Relaxed structures: Fm-3m ZrN(100) on Im-3m Cr(100)

4 cells of ZrN(100) on 5 of Cr(100), with [01-1] along [012]; the film is strained by +1.9% and +1.9% in the plane and −0.4% along its normal. The learned potential PET-MAD placed the film on the substrate, for up to three pairs of terminations. DFT then relaxed up to 6 Å on each side of the interface, with the rest of the substrate held and the rest of the film rigid, and the same atoms of each slab alone.

The interface (40 Cr, 24 N and 24 Zr atoms), relaxed in r2SCAN+rVV10:
88
Lattice="2.9508 5.9016 0 -5.9016 2.9508 0 0 0 38.4" pbc="T T F"
Cr -1.475 1.475 7.224
Cr -4.426 4.426 7.224
Cr -1.475 4.426 7.224
Cr 1.475 4.426 7.224
Cr -1.475 7.377 7.224
Cr 0 0 8.699
Cr -2.951 2.951 8.699
Cr 0 2.951 8.699
Cr -2.951 5.902 8.699
Cr 0 5.902 8.699
Cr -1.475 1.475 10.174
Cr -4.426 4.426 10.174
Cr -1.475 4.426 10.174
Cr 1.475 4.426 10.174
Cr -1.475 7.377 10.174
Cr 0 0 11.65
Cr -2.951 2.951 11.65
Cr 0 2.951 11.65
Cr -2.951 5.902 11.65
Cr 0 5.902 11.65
Cr -1.479 1.477 13.133
Cr -4.422 4.425 13.133
Cr -1.476 4.423 13.133
Cr 1.476 4.426 13.12
Cr -1.474 7.381 13.133
Cr -0.001 0.011 14.592
Cr 0.002 2.941 14.591
Cr -2.951 2.951 14.632
Cr -2.94 5.903 14.593
Cr -0.01 5.9 14.59
Cr -1.508 1.48 16.116
Cr -4.392 4.423 16.119
Cr -1.479 4.393 16.117
Cr 1.477 4.426 16.063
Cr -1.471 7.411 16.118
Cr -0.049 0.048 17.488
Cr 0.049 2.91 17.484
Cr -2.902 5.95 17.492
Cr -0.041 5.852 17.48
Cr -2.954 2.949 17.781
N -2.963 2.944 19.949
N -0.014 1.465 20.04
Zr -0.784 3.804 20.039
Zr -3.825 5.125 20.041
N -1.494 5.895 20.04
Zr 0.845 6.663 20.041
Zr -2.195 7.987 20.043
N 1.461 4.419 20.157
Zr -0.015 1.468 22.311
Zr -2.964 2.943 22.295
N -0.752 3.684 22.263
Zr 1.46 4.419 22.314
N -3.706 5.157 22.264
Zr -1.49 5.894 22.311
N 0.726 6.632 22.264
N -2.228 8.104 22.264
N -0.014 1.468 24.572
N -2.965 2.943 24.572
Zr -0.752 3.681 24.572
N 1.461 4.419 24.572
Zr -3.703 5.157 24.572
N -1.49 5.894 24.572
Zr 0.723 6.632 24.572
Zr -2.227 8.107 24.572
Zr -0.014 1.468 26.853
Zr -2.965 2.943 26.853
N -0.752 3.681 26.853
Zr 1.461 4.419 26.853
N -3.703 5.157 26.853
Zr -1.49 5.894 26.853
N 0.723 6.632 26.853
N -2.227 8.107 26.853
Zr -0.752 3.681 29.117
Zr -3.703 5.157 29.117
Zr 0.723 6.632 29.117
Zr -2.228 8.107 29.117
N -0.013 1.467 29.152
N -2.964 2.942 29.152
N 1.462 4.417 29.152
N -1.488 5.893 29.152
Zr -0.014 1.468 31.289
Zr -2.965 2.943 31.289
Zr 1.461 4.418 31.289
Zr -1.489 5.894 31.289
N -0.749 3.68 31.472
N -3.7 5.156 31.472
N 0.726 6.631 31.472
N -2.225 8.107 31.472

The strained slab of Fm-3m ZrN(100) alone (24 N and 24 Zr atoms), relaxed in r2SCAN+rVV10:
48
Lattice="2.9508 5.9016 0 -5.9016 2.9508 0 0 0 25.6" pbc="T T F"
N -0.002 1.471 7.078
N -2.953 2.947 7.079
N 1.474 4.422 7.078
N -1.477 5.897 7.078
Zr -0.74 3.684 7.238
Zr -3.691 5.16 7.238
Zr 0.735 6.635 7.238
Zr -2.216 8.111 7.238
Zr -0.002 1.472 9.417
Zr -2.953 2.947 9.417
N -0.74 3.685 9.37
Zr 1.473 4.423 9.417
N -3.691 5.16 9.369
Zr -1.477 5.898 9.417
N 0.736 6.636 9.369
N -2.215 8.111 9.369
N -0.002 1.472 11.66
N -2.953 2.947 11.66
Zr -0.74 3.685 11.66
N 1.473 4.423 11.66
Zr -3.69 5.16 11.66
N -1.478 5.898 11.66
Zr 0.736 6.636 11.66
Zr -2.215 8.111 11.66
Zr -0.002 1.472 13.941
Zr -2.953 2.947 13.941
N -0.74 3.685 13.941
Zr 1.473 4.423 13.941
N -3.69 5.16 13.941
Zr -1.478 5.898 13.941
N 0.736 6.636 13.941
N -2.215 8.111 13.941
N -0.001 1.471 16.24
N -2.951 2.946 16.24
Zr -0.74 3.685 16.206
N 1.475 4.421 16.24
Zr -3.691 5.161 16.206
N -1.476 5.897 16.24
Zr 0.735 6.636 16.206
Zr -2.216 8.111 16.206
Zr -0.002 1.472 18.377
Zr -2.953 2.947 18.377
Zr 1.474 4.423 18.377
Zr -1.477 5.898 18.377
N -0.737 3.684 18.56
N -3.688 5.16 18.56
N 0.738 6.635 18.56
N -2.213 8.111 18.56
